Relaxed structures from a DFT study of Tl on Si's site at the intrinsic stacking fault on (111) in SiC (F-43m)

They can include metastable forms, forms that only their symmetry keeps from distorting, and reference structures, such as a clean host or a free molecule. Many lattices were held, and may come from another functional. Learned potentials proposed many of the starting structures, and made any amorphous part.

A periodic cell with the fault and a point defect at one site (132 C, 131 Si and 1 Tl atoms, charge -1), relaxed in r2SCAN:
264
Lattice="9.2362 -5.3325 0 0 10.6651 0 0 0 27.6685" pbc="T T T"
C 4.618 -2.666 1.878
C 7.697 -2.667 1.878
C -0.001 0 1.878
C 3.079 0 1.879
C 6.158 0 1.878
C 1.539 2.666 1.879
C 4.618 2.666 1.879
C 7.697 2.666 1.878
C 0 5.332 1.878
C 3.078 5.333 1.878
C 6.157 5.332 1.878
C 1.539 7.999 1.878
Si 6.157 -3.555 2.505
Si 1.539 -0.889 2.505
Si 4.618 -0.889 2.505
Si 7.697 -0.889 2.505
Si 0 1.777 2.506
Si 3.079 1.777 2.506
Si 6.157 1.777 2.506
Si 1.539 4.443 2.505
Si 4.617 4.443 2.505
Si 7.696 4.443 2.505
Si 0 7.11 2.505
Si 3.079 7.11 2.505
C 6.157 -3.555 4.387
C 1.539 -0.889 4.387
C 4.618 -0.889 4.387
C 7.697 -0.889 4.388
C 0 1.777 4.387
C 3.078 1.777 4.389
C 6.157 1.777 4.387
C 1.539 4.443 4.387
C 4.617 4.443 4.387
C 7.696 4.443 4.387
C 0 7.11 4.387
C 3.078 7.11 4.388
Si 7.697 -4.444 5.016
Si 3.078 -1.777 5.018
Si 6.157 -1.778 5.016
Si 1.539 0.889 5.018
Si 4.618 0.889 5.018
Si 7.696 0.889 5.016
Si 0 3.554 5.017
Si 3.078 3.555 5.018
Si 6.157 3.554 5.017
Si 1.539 6.221 5.016
Si 4.618 6.22 5.016
Si 0 8.888 5.016
C 7.698 -4.443 6.895
C 3.079 -1.778 6.897
C 6.156 -1.778 6.895
C 1.539 0.888 6.898
C 4.618 0.888 6.898
C 7.696 0.889 6.895
C 0 3.555 6.897
C 3.079 3.555 6.898
C 6.157 3.554 6.897
C 1.539 6.22 6.895
C 4.619 6.22 6.895
C 0.001 8.887 6.895
Si 7.695 -2.665 7.526
Si 0 -0.001 7.528
Si 3.079 0 7.531
Si 6.157 0 7.528
Si 9.234 0 7.526
Si 1.54 2.665 7.531
Si 4.617 2.665 7.531
Si 7.699 2.667 7.526
Si 3.079 5.332 7.528
Si 6.16 5.333 7.526
Si 1.54 7.996 7.526
Si 4.618 7.996 7.526
C 7.693 -2.663 9.402
C 0.001 0 9.406
C 3.079 -0.001 9.409
C 6.157 0 9.406
C 9.232 0.001 9.402
C 1.54 2.666 9.409
C 4.619 2.666 9.409
C 7.702 2.669 9.402
C 3.079 5.331 9.406
C 6.163 5.334 9.402
C 1.541 7.993 9.402
C 4.618 7.993 9.402
Si 6.158 -3.555 10.038
Si 9.23 -3.551 10.033
Si 4.618 -0.897 10.034
Si 7.695 -0.888 10.041
Si 6.164 1.781 10.034
Si 1.533 4.447 10.033
Si 4.626 4.447 10.033
Si 7.7 4.444 10.041
Si 0.001 7.109 10.038
Si 3.08 7.107 10.041
Si 1.541 9.768 10.033
Si 3.079 1.777 10.054
C 6.159 -3.555 11.916
C 9.222 -3.549 11.901
C 4.621 -0.905 11.901
C 7.697 -0.889 11.923
C 3.08 1.777 11.939
C 6.174 1.783 11.901
C 7.699 4.444 11.923
C 1.527 4.453 11.901
C 4.632 4.453 11.901
C 0.001 7.109 11.916
C 3.08 7.108 11.923
C 1.539 9.76 11.901
Si 1.507 0.869 12.537
Si 4.653 0.869 12.537
Si 3.08 3.593 12.537
Si 3.08 -1.775 12.554
Si 6.161 -1.783 12.561
Si 7.704 0.889 12.561
Si 9.235 3.549 12.56
Si 0.004 3.553 12.554
Si 6.156 3.553 12.554
Si 1.537 6.225 12.56
Si 4.623 6.225 12.561
Si 7.692 6.221 12.56
C 3.08 -1.765 14.448
C 1.317 0.758 14.354
C 4.844 0.759 14.354
C 0.012 3.548 14.448
C 6.148 3.548 14.448
C 3.08 3.814 14.354
C 6.188 -1.81 14.451
C 7.74 0.879 14.452
C 9.209 3.523 14.451
C 7.657 6.211 14.451
C 1.528 6.262 14.451
C 4.633 6.262 14.451
Si 6.159 -3.556 15.084
Si 9.201 -3.579 15.068
Si 4.659 -0.91 15.069
Si 7.71 -0.896 15.075
Tl 3.08 1.777 15.123
Si 6.196 1.753 15.069
Si 7.687 4.436 15.075
Si 1.543 4.487 15.068
Si 4.618 4.487 15.069
Si 0.002 7.109 15.084
Si 3.081 7.123 15.075
Si 1.502 9.755 15.069
C 6.159 -3.556 16.984
C 1.536 -0.885 16.978
C 4.624 -0.884 16.978
C 7.703 -0.892 16.976
C 0.004 1.77 16.977
C 6.157 1.771 16.978
C 1.548 4.445 16.977
C 4.613 4.445 16.978
C 7.694 4.441 16.976
C 0.002 7.109 16.984
C 3.08 7.114 16.976
C 3.08 1.777 17.281
Si 3.08 -1.77 17.594
Si 6.161 -1.776 17.601
Si 7.698 0.886 17.601
Si 0.008 3.55 17.594
Si 6.152 3.551 17.594
Si 1.543 6.221 17.601
Si 4.617 6.221 17.601
Si 7.699 6.218 17.601
Si 0 8.889 17.602
Si 1.53 0.882 17.661
Si 4.631 0.882 17.661
Si 3.08 3.567 17.661
C 3.08 -1.774 19.493
C 6.164 -1.778 19.497
C 1.517 0.875 19.545
C 4.643 0.875 19.546
C 7.701 0.884 19.497
C 0.005 3.552 19.493
C 3.08 3.582 19.546
C 6.155 3.552 19.493
C 9.233 3.554 19.497
C 1.543 6.225 19.497
C 4.617 6.225 19.497
C 7.696 6.217 19.497
Si 4.621 -2.663 20.116
Si 7.701 -2.67 20.116
Si 3.08 -0.001 20.134
Si 6.171 -0.008 20.141
Si 1.54 2.666 20.134
Si 4.62 2.666 20.134
Si 7.696 2.663 20.116
Si 0.005 5.331 20.116
Si 3.08 5.346 20.141
Si 6.155 5.331 20.116
Si 9.225 5.325 20.141
Si 1.54 8.002 20.116
C 4.62 -2.664 22.011
C 7.7 -2.668 22.011
C 3.08 -0.003 22.024
C 6.168 -0.006 22.028
C 1.539 2.667 22.024
C 4.621 2.667 22.024
C 7.696 2.664 22.011
C 0.003 5.331 22.011
C 3.08 5.343 22.028
C 6.156 5.331 22.011
C 9.228 5.327 22.028
C 1.54 8.001 22.011
Si 6.159 -3.556 22.632
Si 4.622 -0.889 22.64
Si 7.704 -0.893 22.64
Si -0.001 1.775 22.64
Si 3.08 1.777 22.64
Si 6.16 1.775 22.64
Si 1.542 4.446 22.64
Si 4.618 4.446 22.64
Si 7.692 4.44 22.64
Si 0.001 7.109 22.632
Si 3.08 7.116 22.64
Si 1.538 9.776 22.64
C 6.158 -3.556 24.523
C 4.62 -0.89 24.529
C 7.701 -0.891 24.529
C 0 1.776 24.529
C 3.079 1.777 24.529
C 6.159 1.777 24.529
C 1.54 4.444 24.529
C 4.619 4.444 24.529
C 7.694 4.441 24.529
C 0.001 7.11 24.523
C 3.079 7.114 24.528
C 1.539 9.775 24.529
Si 6.159 -1.779 25.149
Si 7.699 0.887 25.149
Si 1.54 6.222 25.149
Si 4.618 6.222 25.149
Si 7.696 6.22 25.149
Si -0.001 8.887 25.149
Si 3.079 -1.776 25.152
Si 1.539 0.888 25.151
Si 4.619 0.888 25.151
Si 0.002 3.554 25.152
Si 3.079 3.555 25.151
Si 6.156 3.554 25.152
C 7.696 -4.444 27.036
C 3.079 -1.777 27.038
C 6.158 -1.778 27.037
C 1.539 0.888 27.037
C 4.619 0.888 27.038
C 7.698 0.888 27.036
C 0.001 3.554 27.038
C 3.079 3.555 27.037
C 6.157 3.554 27.038
C 1.539 6.222 27.036
C 4.618 6.222 27.036
C 0 8.887 27.037
Si 4.618 -2.666 27.662
Si 7.697 -2.667 27.662
Si 0 -0.001 27.662
Si 3.079 0 27.663
Si 6.158 -0.001 27.662
Si 1.54 2.666 27.663
Si 4.618 2.666 27.663
Si 7.697 2.666 27.662
Si 0.001 5.332 27.662
Si 3.079 5.333 27.661
Si 6.157 5.332 27.662
Si 1.539 7.999 27.662

A periodic cell with the fault and a point defect at one site (132 C, 131 Si and 1 Tl atoms, charge -1), relaxed in r2SCAN:
264
Lattice="9.2362 -5.3325 0 0 10.6651 0 0 0 27.6685" pbc="T T T"
C 4.618 -2.667 1.874
C 7.697 -2.666 1.875
C 0.001 0 1.873
C 3.078 0 1.873
C 6.158 0 1.874
C 1.54 2.665 1.873
C 4.619 2.666 1.875
C 7.698 2.666 1.874
C 0 5.332 1.874
C 3.079 5.332 1.874
C 6.158 5.332 1.874
C 1.54 7.998 1.875
Si 6.157 -3.555 2.504
Si 1.54 -0.889 2.504
Si 4.618 -0.888 2.501
Si 7.697 -0.889 2.504
Si 0.001 1.777 2.504
Si 3.079 1.777 2.504
Si 6.158 1.777 2.504
Si 1.54 4.442 2.501
Si 4.619 4.444 2.504
Si 7.698 4.444 2.501
Si 0 7.109 2.504
Si 3.079 7.109 2.504
C 6.157 -3.555 4.385
C 1.54 -0.889 4.384
C 4.616 -0.887 4.38
C 7.696 -0.889 4.385
C 0.001 1.777 4.384
C 3.079 1.777 4.384
C 6.158 1.778 4.385
C 1.54 4.44 4.38
C 4.619 4.444 4.385
C 7.7 4.445 4.38
C 0 7.109 4.385
C 3.079 7.109 4.385
Si 7.698 -4.444 5.015
Si 3.079 -1.777 5.015
Si 6.153 -1.775 5.012
Si 1.54 0.888 5.018
Si 4.618 0.888 5.015
Si 7.697 0.888 5.019
Si 0.001 3.554 5.015
Si 3.079 3.554 5.015
Si 6.163 3.558 5.012
Si 1.54 6.215 5.012
Si 4.618 6.221 5.019
Si 0.001 8.888 5.015
C 7.698 -4.442 6.893
C 6.147 -1.772 6.886
C 9.235 -1.779 6.893
C 1.54 0.889 6.897
C 4.618 0.89 6.893
C 7.697 0.889 6.9
C 3.08 3.553 6.893
C 6.168 3.561 6.886
C 1.54 6.209 6.886
C 4.618 6.221 6.9
C 0.002 8.887 6.893
C 3.077 8.887 6.893
Si 4.614 -2.664 7.53
Si 7.684 -2.659 7.513
Si 0.001 0 7.533
Si 3.078 0 7.533
Si 6.153 0.003 7.53
Si 1.54 2.665 7.533
Si 4.631 2.674 7.513
Si 7.702 2.669 7.53
Si 0 5.327 7.53
Si 3.079 5.327 7.53
Si 6.162 5.335 7.53
Si 1.54 7.984 7.513
C 7.67 -2.651 9.373
C 0.002 0.001 9.412
C 3.076 0.001 9.412
C 6.151 0.007 9.411
C 9.234 -0.009 9.411
C 1.539 2.664 9.412
C 4.646 2.682 9.373
C 7.707 2.669 9.411
C 3.081 5.323 9.411
C 6.165 5.339 9.411
C 1.54 7.967 9.373
C 4.609 8.002 9.411
Si 6.149 -3.546 10.041
Si 9.201 -3.534 10.02
Si 4.611 -0.884 10.048
Si 7.685 -0.886 10.041
Si 3.115 1.798 10.02
Si 6.166 1.786 10.041
Si 1.54 4.435 10.048
Si 4.63 4.446 10.041
Si 7.705 4.448 10.048
Si 0.004 7.098 10.041
Si 3.076 7.098 10.041
Si 1.54 9.735 10.02
C 9.011 -3.425 11.834
C 3.305 1.908 11.834
C 1.54 9.516 11.834
C 4.607 -0.882 11.933
C 7.665 -0.86 11.928
C 9.227 1.734 11.928
C 6.199 1.791 11.928
C 1.54 4.43 11.933
C 4.651 4.473 11.928
C 7.709 4.451 11.933
C 3.088 7.067 11.928
C 6.116 7.124 11.928
Si 7.658 -4.419 12.549
Si 9.195 -1.756 12.549
Si 4.658 0.914 12.549
Si 3.12 3.577 12.549
Si 0.002 8.841 12.549
Si 3.078 8.841 12.549
Si 6.144 -1.769 12.558
Tl 1.54 0.889 12.562
Si 7.697 0.889 12.558
Si 6.172 3.563 12.558
Si 1.54 6.205 12.558
Si 4.619 6.221 12.558
C 7.699 -4.438 14.456
C 6.155 -1.775 14.458
C 9.233 -1.781 14.456
C 4.617 0.894 14.456
C 7.697 0.889 14.457
C 3.083 3.551 14.456
C 6.161 3.557 14.458
C 1.54 6.218 14.458
C 4.619 6.222 14.457
C 0.006 8.886 14.456
C 3.074 8.886 14.456
C 1.54 0.889 14.736
Si 6.158 -3.554 15.084
Si 9.228 -3.55 15.137
Si 4.612 -0.885 15.08
Si 7.697 -0.889 15.084
Si 3.088 1.783 15.137
Si 6.158 1.778 15.084
Si 1.54 4.437 15.08
Si 4.619 4.444 15.084
Si 7.704 4.448 15.08
Si 0.001 7.11 15.084
Si 3.079 7.11 15.084
Si 1.54 9.766 15.137
C 6.154 -3.553 16.984
C 9.214 -3.542 17.027
C 4.614 -0.886 16.985
C 7.694 -0.886 16.984
C 3.102 1.791 17.027
C 6.162 1.779 16.984
C 1.54 4.439 16.985
C 4.622 4.446 16.984
C 7.702 4.447 16.985
C 0 7.106 16.984
C 3.08 7.106 16.984
C 1.54 9.75 17.027
Si 6.155 -1.775 17.603
Si 9.231 -1.772 17.619
Si 1.54 0.889 17.604
Si 4.627 0.891 17.619
Si 7.698 0.889 17.604
Si 9.235 3.547 17.619
Si 3.085 3.561 17.619
Si 6.162 3.557 17.603
Si 1.54 6.218 17.603
Si 4.619 6.221 17.604
Si 7.69 6.224 17.619
Si 3.082 8.88 17.619
C 3.085 -1.781 19.507
C 6.159 -1.778 19.497
C 1.54 0.889 19.501
C 4.624 0.886 19.507
C 7.698 0.889 19.498
C 0.001 3.562 19.507
C 3.08 3.561 19.507
C 6.157 3.555 19.497
C 9.232 3.552 19.507
C 1.54 6.223 19.497
C 4.619 6.221 19.498
C 7.692 6.218 19.507
Si 4.622 -2.668 20.124
Si 7.698 -2.666 20.122
Si 0 0 20.123
Si 3.08 0 20.123
Si 6.161 -0.002 20.124
Si 1.54 2.667 20.123
Si 4.619 2.666 20.122
Si 7.695 2.665 20.124
Si 0.001 5.336 20.124
Si 3.079 5.336 20.124
Si 6.156 5.331 20.124
Si 1.54 7.999 20.122
C 4.621 -2.667 22.014
C 7.698 -2.666 22.012
C 0 0 22.013
C 3.08 -0.001 22.013
C 6.16 -0.001 22.014
C 1.54 2.667 22.013
C 4.619 2.666 22.012
C 7.696 2.665 22.014
C 0.001 5.335 22.014
C 3.079 5.335 22.014
C 6.156 5.331 22.014
C 1.54 7.999 22.012
Si 6.159 -3.556 22.636
Si 1.54 -0.889 22.635
Si 4.62 -0.889 22.635
Si 7.699 -0.889 22.636
Si 0.001 1.777 22.635
Si 3.079 1.777 22.635
Si 6.158 1.777 22.636
Si 1.54 4.445 22.635
Si 4.618 4.443 22.636
Si 7.697 4.443 22.635
Si 0.001 7.111 22.636
Si 3.08 7.111 22.636
C 6.159 -3.556 24.523
C 1.54 -0.889 24.522
C 4.619 -0.889 24.523
C 7.698 -0.889 24.523
C 0.001 1.777 24.523
C 3.08 1.777 24.522
C 6.158 1.777 24.524
C 1.54 4.444 24.523
C 4.618 4.443 24.523
C 7.697 4.443 24.523
C 0.001 7.11 24.523
C 3.08 7.11 24.524
Si 7.698 -4.444 25.148
Si 3.079 -1.777 25.148
Si 6.159 -1.778 25.148
Si 1.54 0.889 25.147
Si 4.619 0.888 25.148
Si 7.698 0.889 25.148
Si 0.001 3.555 25.148
Si 3.079 3.555 25.148
Si 6.158 3.555 25.148
Si 1.54 6.222 25.148
Si 4.619 6.221 25.148
Si 0.001 8.888 25.148
C 7.698 -4.444 27.033
C 3.079 -1.778 27.033
C 6.158 -1.778 27.033
C 1.54 0.889 27.032
C 4.619 0.888 27.033
C 7.698 0.889 27.033
C 0.001 3.555 27.033
C 3.079 3.555 27.033
C 6.158 3.555 27.033
C 1.54 6.221 27.033
C 4.619 6.221 27.033
C 0.001 8.887 27.033
Si 4.619 -2.667 27.66
Si 7.697 -2.667 27.661
Si 0.001 0 27.659
Si 3.079 0 27.659
Si 6.158 0 27.66
Si 1.54 2.665 27.659
Si 4.619 2.666 27.66
Si 7.698 2.666 27.66
Si 0 5.332 27.66
Si 3.08 5.332 27.66
Si 6.158 5.332 27.66
Si 1.54 7.999 27.661

A periodic cell with the fault and a point defect at one site (132 C, 131 Si and 1 Tl atoms, charge -1), relaxed in r2SCAN:
264
Lattice="9.2362 -5.3325 0 0 10.6651 0 0 0 27.6685" pbc="T T T"
Si 7.699 -2.668 -0.002
Si 4.617 2.664 -0.002
Si 1.54 8 -0.002
C 4.619 -2.667 1.882
C 7.698 -2.668 1.884
C 0 -0.001 1.883
C 3.079 -0.001 1.883
C 6.158 -0.001 1.882
C 1.54 2.666 1.883
C 4.618 2.665 1.884
C 7.697 2.665 1.882
C 0 5.332 1.882
C 3.079 5.332 1.882
C 6.157 5.331 1.882
C 1.54 7.999 1.884
Si 6.158 -3.556 2.508
Si 1.54 -0.889 2.508
Si 4.619 -0.89 2.507
Si 7.698 -0.89 2.508
Si 0.001 1.776 2.508
Si 3.079 1.777 2.508
Si 6.157 1.776 2.508
Si 1.54 4.443 2.507
Si 4.618 4.443 2.508
Si 7.697 4.443 2.507
Si 0 7.11 2.508
Si 3.079 7.11 2.508
C 6.158 -3.556 4.392
C 1.54 -0.889 4.392
C 4.619 -0.89 4.392
C 7.697 -0.89 4.392
C 0.001 1.777 4.392
C 3.079 1.777 4.392
C 6.158 1.777 4.392
C 1.54 4.443 4.392
C 4.618 4.443 4.392
C 7.697 4.443 4.392
C 0 7.109 4.392
C 3.079 7.11 4.392
Si 7.697 -4.445 5.019
Si 3.079 -1.778 5.019
Si 6.158 -1.778 5.019
Si 1.54 0.888 5.02
Si 4.618 0.888 5.019
Si 7.697 0.888 5.018
Si 0 3.554 5.019
Si 3.079 3.554 5.019
Si 6.158 3.554 5.019
Si 1.54 6.221 5.019
Si 4.618 6.221 5.018
Si 0 8.887 5.019
C 7.698 -4.444 6.901
C 3.079 -1.778 6.901
C 6.158 -1.778 6.901
C 1.54 0.888 6.902
C 4.618 0.888 6.901
C 7.697 0.888 6.899
C 0 3.554 6.901
C 3.079 3.554 6.901
C 6.158 3.554 6.901
C 1.54 6.221 6.901
C 4.619 6.221 6.899
C 0 8.887 6.901
Si 4.618 -2.667 7.529
Si 7.697 -2.667 7.53
Si 0.001 -0.001 7.531
Si 3.079 -0.001 7.531
Si 6.158 0 7.529
Si 1.54 2.665 7.531
Si 4.618 2.665 7.531
Si 7.697 2.665 7.529
Si 0 5.332 7.529
Si 3.079 5.332 7.529
Si 6.158 5.332 7.529
Si 1.54 7.998 7.53
C 7.698 -2.667 9.41
C 0 0 9.411
C 3.079 -0.001 9.411
C 6.158 0 9.407
C 1.54 2.666 9.411
C 4.618 2.666 9.41
C 7.698 2.665 9.407
C 0 5.332 9.407
C 3.08 5.332 9.407
C 6.158 5.333 9.407
C 1.54 7.999 9.41
C 4.618 7.998 9.407
Si 6.157 -3.555 10.039
Si 1.54 -0.889 10.044
Si 4.62 -0.89 10.037
Si 7.696 -0.889 10.039
Si 0.001 1.777 10.044
Si 3.078 1.777 10.044
Si 6.159 1.778 10.039
Si 1.54 4.445 10.037
Si 4.62 4.444 10.039
Si 7.696 4.443 10.037
Si 0 7.108 10.039
Si 3.079 7.108 10.039
C 6.155 -3.554 11.915
C 1.54 -0.89 11.922
C 4.622 -0.891 11.912
C 7.695 -0.888 11.915
C 0 1.777 11.922
C 3.08 1.777 11.922
C 6.16 1.778 11.915
C 1.54 4.447 11.912
C 4.621 4.445 11.915
C 7.694 4.442 11.911
C 0 7.107 11.915
C 3.079 7.107 11.915
Si 3.085 -1.782 12.55
Si 4.625 0.885 12.55
Si 0 3.562 12.55
Si 3.079 3.562 12.55
Si 9.231 3.551 12.55
Si 7.691 6.218 12.55
Si 6.159 -1.778 12.557
Si 1.54 0.888 12.572
Si 7.697 0.888 12.556
Si 6.157 3.554 12.557
Si 1.54 6.222 12.557
Si 4.619 6.221 12.556
C 6.16 -1.779 14.444
C 9.235 -1.761 14.423
C 4.634 0.882 14.423
C 7.697 0.888 14.439
C 9.223 3.544 14.423
C 3.082 3.571 14.423
C 6.156 3.554 14.444
C 1.54 6.223 14.444
C 4.619 6.221 14.439
C 7.682 6.214 14.423
C 3.093 8.877 14.423
C 1.54 0.888 14.462
Si 9.203 -3.536 15.058
Si 4.617 -0.888 15.075
Si 7.695 -0.884 15.083
Si 3.113 1.797 15.059
Si 6.164 1.776 15.082
Si 9.233 1.772 15.083
Si 1.54 4.441 15.075
Si 4.621 4.449 15.083
Si 7.699 4.444 15.075
Si 3.083 7.105 15.083
Si 6.152 7.109 15.083
Si 1.54 9.736 15.059
C 9.014 -3.427 16.877
C 3.302 1.905 16.877
C 1.54 9.518 16.877
C 4.61 -0.885 16.967
C 7.67 -0.859 16.974
C 9.224 1.738 16.974
C 6.198 1.785 16.974
C 1.54 4.433 16.967
C 7.706 4.448 16.967
C 4.646 4.474 16.974
C 3.092 7.07 16.974
C 6.118 7.117 16.974
Si 6.149 -1.773 17.593
Si 9.203 -1.755 17.586
Tl 1.54 0.888 17.644
Si 4.656 0.906 17.586
Si 7.697 0.888 17.602
Si 9.234 3.513 17.586
Si 3.113 3.577 17.586
Si 6.168 3.56 17.593
Si 1.54 6.21 17.593
Si 4.619 6.22 17.602
Si 7.661 6.238 17.586
Si 3.083 8.846 17.586
C 7.699 -4.446 19.491
C 3.079 -1.777 19.491
C 6.157 -1.778 19.489
C 4.617 0.887 19.491
C 7.698 0.888 19.496
C 0.002 3.553 19.491
C 3.078 3.553 19.491
C 6.16 3.555 19.489
C 1.54 6.219 19.489
C 4.619 6.22 19.496
C 0.001 8.889 19.491
C 1.54 0.888 19.801
Si 4.617 -2.666 20.116
Si 7.7 -2.669 20.112
Si 6.156 -0.001 20.116
Si 4.617 2.664 20.112
Si 7.699 2.667 20.116
Si 0.001 5.329 20.116
Si 3.079 5.329 20.116
Si 6.16 5.332 20.116
Si 1.54 8 20.112
Si 3.09 -0.007 20.172
Si 1.54 2.677 20.172
Si 9.227 5.326 20.172
C 4.623 -2.668 22.013
C 7.699 -2.668 22.01
C 6.161 -0.005 22.013
C 4.617 2.664 22.01
C 7.693 2.665 22.013
C 0.002 5.335 22.013
C 3.078 5.335 22.013
C 6.156 5.328 22.013
C 1.54 8 22.01
C 3.104 -0.015 22.059
C 1.54 2.694 22.059
C 9.212 5.317 22.059
Si 7.701 -0.891 22.632
Si 0 1.777 22.646
Si 3.08 1.777 22.646
Si 6.156 1.774 22.632
Si 4.615 4.442 22.632
Si 0 7.112 22.632
Si 3.081 7.112 22.632
Si 6.16 7.106 22.632
Si 1.54 9.775 22.646
Si 4.631 -0.897 22.656
Si 7.686 4.436 22.656
Si 1.54 4.457 22.656
C 9.235 -3.555 24.537
C 4.628 -0.895 24.543
C 7.7 -0.891 24.526
C 3.081 1.777 24.537
C 6.156 1.775 24.526
C 4.616 4.442 24.526
C 7.688 4.437 24.542
C 1.54 4.454 24.542
C 0 7.111 24.526
C 3.08 7.111 24.526
C 6.16 7.107 24.526
C 1.54 9.773 24.537
Si 7.697 0.888 25.147
Si 4.619 6.22 25.147
Si 3.082 -1.779 25.154
Si 6.164 -1.782 25.155
Si 1.54 0.888 25.154
Si 4.62 0.886 25.154
Si 0.002 3.556 25.154
Si 3.078 3.556 25.154
Si 6.152 3.551 25.155
Si 9.234 3.554 25.154
Si 1.54 6.227 25.155
Si 7.696 6.218 25.154
C 3.08 -1.779 27.043
C 6.161 -1.781 27.043
C 1.54 0.888 27.043
C 4.619 0.887 27.043
C 7.697 0.888 27.038
C 0 3.555 27.043
C 3.079 3.555 27.043
C 6.154 3.552 27.043
C 1.54 6.224 27.043
C 4.618 6.22 27.038
C 7.696 6.22 27.043
C 0 8.886 27.043
Si 4.62 -2.668 27.664
Si 3.079 -0.001 27.665
Si 6.159 -0.002 27.664
Si 1.54 2.666 27.665
Si 7.696 2.665 27.664
Si 0.001 5.333 27.664
Si 3.079 5.333 27.664
Si 6.157 5.331 27.664
Si 0 10.664 27.665
